Relaxed surfaces of LiHg2GaS4 (I-42m)

Miller indices refer to the conventional cell with roughly a = 5.7 Å, c = 11.2 Å. A slab's termination, or an adsorbate's site, needn't be the most stable one. Unless it was free, the lattice is the bulk crystal's, which may come from another functional.

A (001) slab (3 Ga, 6 Hg, 3 Li and 12 S atoms), relaxed in r2SCAN+rVV10:
24
Lattice="5.7316 0 0 0 5.7316 0 0 0 30.6207" pbc="T T F"
Hg 0 2.866 8.218
S 1.748 1.357 8.47
S 3.984 4.375 8.47
Li 0 0 9.744
Ga 2.866 2.866 9.794
S 4.266 1.525 11.025
S 1.466 4.207 11.025
Hg 2.866 0 12.501
Hg 0 2.866 12.626
S 1.386 1.35 14.101
S 4.346 4.382 14.101
Ga 0 0 15.31
Li 2.866 2.866 15.31
S 4.346 1.35 16.52
S 1.386 4.382 16.52
Hg 0 2.866 17.995
Hg 2.866 0 18.119
S 1.466 1.525 19.595
S 4.266 4.207 19.595
Ga 2.866 2.866 20.827
Li 0 0 20.877
S 3.984 1.357 22.151
S 1.748 4.375 22.151
Hg 0 2.866 22.403

A (001) slab (3 Ga, 6 Hg, 3 Li and 12 S atoms), relaxed in r2SCAN+rVV10 with the first 12 atoms held:
24
Lattice="5.7316 0 0 0 5.7316 0 0 0 29.4107" pbc="T T F"
S 1.367 1.367 11.354
S 4.364 4.364 11.354
Ga 0 0 12.564
Li 2.866 2.866 12.564
S 4.364 1.367 13.774
S 1.367 4.364 13.774
Hg 2.866 0 15.31
Hg 0 2.866 15.31
S 1.498 1.498 16.847
S 4.233 4.233 16.847
Li 0 0 18.057
Ga 2.866 2.866 18.057
Ga 2.866 2.866 6.63
Li 0 0 7.595
S 4.178 1.554 8.244
S 1.554 4.178 8.244
Hg 2.866 0 9.812
Hg 0 2.866 9.812
S 4.208 1.523 19.283
S 1.523 4.208 19.283
Hg 2.866 0 20.84
Hg 0 2.866 20.84
S 0.738 0.738 22.223
S 4.994 4.994 22.223
